Relaxed surfaces of Zr2ZnN (Cmcm)

Miller indices refer to the conventional cell with roughly a = 3.3 Å, b = 17.1 Å, c = 4.5 Å. A slab's termination, or an adsorbate's site, needn't be the most stable one. Unless it was free, the lattice is the bulk crystal's, which may come from another functional.

A (010) slab (4 N, 4 Zn and 8 Zr atoms), relaxed in r2SCAN:
16
Lattice="3.2816 0 0 0 4.4402 0 0 0 30.7928" pbc="T T F"
Zn 0 1.11 7.56
Zr 1.641 3.33 8.663
N 0 3.33 10.218
Zr 0 1.11 10.419
Zr 1.641 3.33 11.8
N 1.641 1.11 12.021
Zr 0 1.11 13.584
Zn 1.641 3.33 14.729
Zn 1.641 1.11 16.063
Zr 0 3.33 17.209
N 1.641 3.33 18.772
Zr 1.641 1.11 18.993
Zr 0 3.33 20.374
N 0 1.11 20.574
Zr 1.641 1.11 22.13
Zn 0 3.33 23.233

A (150) slab (10 N, 10 Zn and 20 Zr atoms), relaxed in r2SCAN:
40
Lattice="4.4402 0 0 0 11.8599 0 0 0 25.4036" pbc="T T F"
Zn 1.11 4.875 7.708
N 3.33 0.926 7.797
Zr 1.11 0.793 7.903
N 1.11 10.392 7.89
Zr 3.33 3.117 8.016
Zr 1.11 8.126 8.127
Zr 3.33 10.59 8.137
Zn 3.33 6.087 8.389
Zn 1.11 2.939 9.843
Zr 1.11 10.42 10.226
Zr 3.33 0.943 10.254
N 1.11 8.125 10.305
Zr 1.11 5.851 10.415
Zr 3.33 8.247 10.415
N 3.33 10.517 10.365
Zn 3.33 3.865 10.834
Zn 1.11 0.619 12.268
Zr 1.11 8.134 12.562
Zr 3.33 10.555 12.599
N 1.11 5.851 12.674
N 3.33 8.279 12.73
Zr 1.11 3.575 12.805
Zr 3.33 5.996 12.842
Zn 3.33 1.651 13.136
Zn 1.11 10.265 14.57
N 1.11 3.613 15.038
Zr 1.11 5.882 14.988
Zr 3.33 8.279 14.988
N 3.33 6.005 15.099
Zr 1.11 1.327 15.15
Zr 3.33 3.71 15.178
Zn 3.33 11.191 15.561
Zn 1.11 8.043 17.015
Zr 1.11 3.54 17.266
Zr 3.33 6.003 17.277
Zr 1.11 11.012 17.387
Zr 3.33 1.477 17.501
N 3.33 3.738 17.514
N 1.11 1.344 17.606
Zn 3.33 9.255 17.696

A (001) slab (6 N, 6 Zn and 12 Zr atoms), relaxed in r2SCAN:
24
Lattice="3.2816 0 0 -1.6408 8.5646 0 0 0 26.1005" pbc="T T F"
N 1.641 3.433 7.385
Zr 0 4.948 7.526
Zn 0 7.952 7.551
Zr 0 1.903 7.722
Zr 1.641 3.623 9.728
N 0 5.189 9.69
Zr 1.641 6.774 9.718
Zn 1.641 0.691 9.79
N 1.641 3.39 11.939
Zr 0 4.976 11.927
Zr 0 1.829 11.959
Zn 0 7.89 11.954
Zn 1.641 0.675 14.147
Zr 1.641 6.735 14.142
Zr 1.641 3.589 14.173
N 0 5.174 14.162
Zn 0 7.873 16.31
Zr 0 1.791 16.382
N 1.641 3.376 16.41
Zr 0 4.942 16.372
Zr 1.641 6.661 18.379
Zn 1.641 0.612 18.55
Zr 1.641 3.617 18.575
N 0 5.131 18.715

A (130) slab (8 N, 8 Zn and 16 Zr atoms), relaxed in r2SCAN with the first 13 atoms held:
32
Lattice="4.4402 0 0 0 9.8784 0 0 0 26.196" pbc="T T F"
N 3.33 4.493 10.987
N 1.11 2.115 11.513
Zr 3.33 2.297 11.618
Zr 1.11 9.818 12.155
Zn 1.11 6.846 12.34
Zn 3.33 8.005 13.006
Zr 3.33 5.033 13.19
Zr 1.11 2.675 13.728
N 3.33 2.858 13.833
N 1.11 0.48 14.358
Zr 3.33 0.662 14.463
Zr 1.11 8.183 15
Zn 1.11 5.211 15.185
Zr 3.33 8.146 7.724
N 3.33 6.058 8.043
Zr 1.11 5.942 8.127
N 1.11 3.742 8.621
Zr 3.33 3.995 8.818
Zr 1.11 1.629 9.349
Zn 1.11 8.507 9.412
Zn 3.33 9.69 10.15
Zr 3.33 6.684 10.392
Zr 1.11 4.33 10.897
Zn 3.33 6.386 15.812
Zr 3.33 3.304 16.104
Zr 1.11 0.99 16.581
N 3.33 1.143 16.687
Zr 3.33 8.888 17.241
N 1.11 8.818 17.363
Zn 1.11 3.869 17.715
Zr 1.11 6.668 17.702
Zn 3.33 5.156 18.327

A (130) slab (16 N, 16 Zn and 32 Zr atoms), relaxed in r2SCAN:
64
Lattice="4.4402 0 0 0 19.7568 0 0 0 27.0465" pbc="T T F"
Zn 1.11 11.296 7.924
Zr 3.33 9.769 8.511
Zn 3.33 12.602 8.52
Zr 3.33 19.706 8.601
N 3.33 7.616 8.823
Zr 1.11 7.544 8.946
N 3.33 17.621 8.918
Zr 1.11 17.505 9.016
N 1.11 5.362 9.47
N 1.11 15.361 9.548
Zr 3.33 15.53 9.624
Zr 3.33 5.594 9.683
Zr 1.11 13.207 10.086
Zr 1.11 3.248 10.204
Zn 1.11 0.283 10.285
Zn 1.11 10.058 10.398
Zn 3.33 1.461 11.001
Zn 3.33 11.222 11.063
Zr 3.33 8.256 11.191
Zr 3.33 18.205 11.283
Zr 1.11 5.958 11.751
Zr 1.11 15.873 11.767
N 3.33 15.985 11.842
N 3.33 6.094 11.865
N 1.11 3.755 12.364
N 1.11 13.664 12.357
Zr 3.33 13.815 12.448
Zr 3.33 3.92 12.475
Zr 1.11 1.56 13.009
Zr 1.11 11.478 12.999
Zn 1.11 8.51 13.11
Zn 1.11 18.322 13.291
Zn 3.33 9.678 13.755
Zn 3.33 19.49 13.936
Zr 3.33 6.683 14.038
Zr 3.33 16.522 14.048
Zr 1.11 4.323 14.571
Zr 1.11 14.184 14.599
N 3.33 4.489 14.682
N 3.33 14.336 14.69
N 1.11 2.149 15.182
N 1.11 12.015 15.205
Zr 3.33 2.285 15.296
Zr 3.33 12.127 15.279
Zr 1.11 9.795 15.764
Zr 1.11 19.743 15.855
Zn 1.11 6.782 16.046
Zn 1.11 16.778 15.984
Zn 3.33 17.942 16.649
Zr 3.33 4.995 16.842
Zn 3.33 7.96 16.762
Zr 3.33 14.793 16.961
Zr 1.11 2.649 17.364
Zr 1.11 12.47 17.422
N 3.33 12.639 17.498
N 3.33 2.881 17.576
Zr 3.33 10.495 18.031
Zr 3.33 0.699 18.101
N 1.11 10.379 18.128
N 1.11 0.627 18.223
Zr 1.11 8.294 18.445
Zn 1.11 15.398 18.526
Zr 1.11 18.231 18.536
Zn 3.33 16.704 19.123
